Relaxed point defects in CrVO4 (C2/m)

Each is one defect in a periodic cell, named by the atoms that it adds and removes. Nearby atoms may have rearranged, and its site needn't be the most stable one. Unless it was free, the lattice is the bulk crystal's, which may come from another functional.

One O vacancy (Cr16O63V16, net moment 2 μB), relaxed in r2SCAN+U:
95
Lattice="0 8.8462 0 -9.8016 0 -0.0394 -13.9253 0 12.9642" pbc="T T T"
V -4.9 2.201 -0.021
O -8.746 5.403 0.628
O -3.694 7.559 0.634
O -3.706 1.309 0.714
Cr -2.268 0.001 0.939
Cr -7.063 4.513 0.913
O -3.242 4.473 0.887
O -8.027 8.804 0.888
O -10.627 7.462 1.246
O -10.704 1.346 1.282
O -5.775 3.085 1.284
O -5.775 5.828 1.306
V -7.93 0.017 2.566
V -3.048 4.443 2.569
O -7.21 1.459 3.013
O -12.118 3.021 2.989
O -7.2 4.449 2.955
O -12.079 5.841 3.01
O -12.119 8.835 2.951
O -7.182 7.466 3.09
Cr -10.838 1.611 3.172
Cr -5.925 2.85 3.241
Cr -10.824 7.269 3.208
O -9.572 3.054 3.258
Cr -5.928 6.039 3.269
O -4.675 1.421 3.427
O -9.542 5.876 3.393
O -4.655 7.436 3.419
O -9.55 0.017 3.466
O -4.647 4.447 3.511
V -8.835 4.436 3.841
V -13.726 0.009 3.868
O -10.987 1.39 5.139
O -6.101 3.09 5.178
O -6.095 5.798 5.202
O -11.004 7.509 5.151
Cr -9.589 0.02 5.527
Cr -14.481 4.433 5.537
O -8.746 4.382 5.522
O -13.597 8.845 5.546
O -8.143 1.3 5.737
O -13.061 3.13 5.725
O -13.05 5.729 5.743
O -8.163 7.565 5.764
V -11.863 2.231 6.445
V -6.962 2.209 6.472
V -11.865 6.645 6.46
V -16.766 6.675 6.453
O -15.569 1.312 7.157
O -10.687 3.147 7.174
O -10.671 5.739 7.175
O -15.592 7.579 7.205
Cr -14.132 0.014 7.402
O -10.142 0.018 7.357
O -15.015 4.415 7.372
Cr -9.255 4.43 7.373
O -17.644 3.079 7.716
O -17.627 5.773 7.717
O -12.709 1.36 7.755
O -12.723 7.493 7.776
V -10.009 0.011 9.042
V -14.898 4.41 9.058
O -14.161 0.015 9.425
O -19.108 4.44 9.388
O -19.076 1.424 9.481
O -14.146 3 9.537
O -14.139 5.812 9.536
O -19.011 7.475 9.471
Cr -12.87 1.588 9.703
Cr -17.818 2.854 9.661
Cr -17.797 6.008 9.665
Cr -12.913 7.269 9.725
O -16.517 1.532 9.836
O -11.625 3.039 9.861
O -16.535 4.424 9.95
O -11.623 5.858 9.936
O -16.463 7.275 9.99
O -11.608 8.833 9.991
V -15.895 0.009 10.242
V -20.692 4.433 10.341
O -18.01 3.067 11.626
O -18.052 5.766 11.603
O -12.945 1.425 11.684
O -13.073 7.457 11.711
O -20.58 4.369 12.045
Cr -16.63 4.443 12.007
Cr -21.445 8.84 12.01
O -15.552 0.25 12.086
O -19.998 1.268 12.235
O -15.235 3.196 12.213
O -15.207 5.77 12.217
O -20.029 7.536 12.202
V -14.496 1.738 12.525
V -18.824 6.654 12.914
V -13.948 6.53 12.96
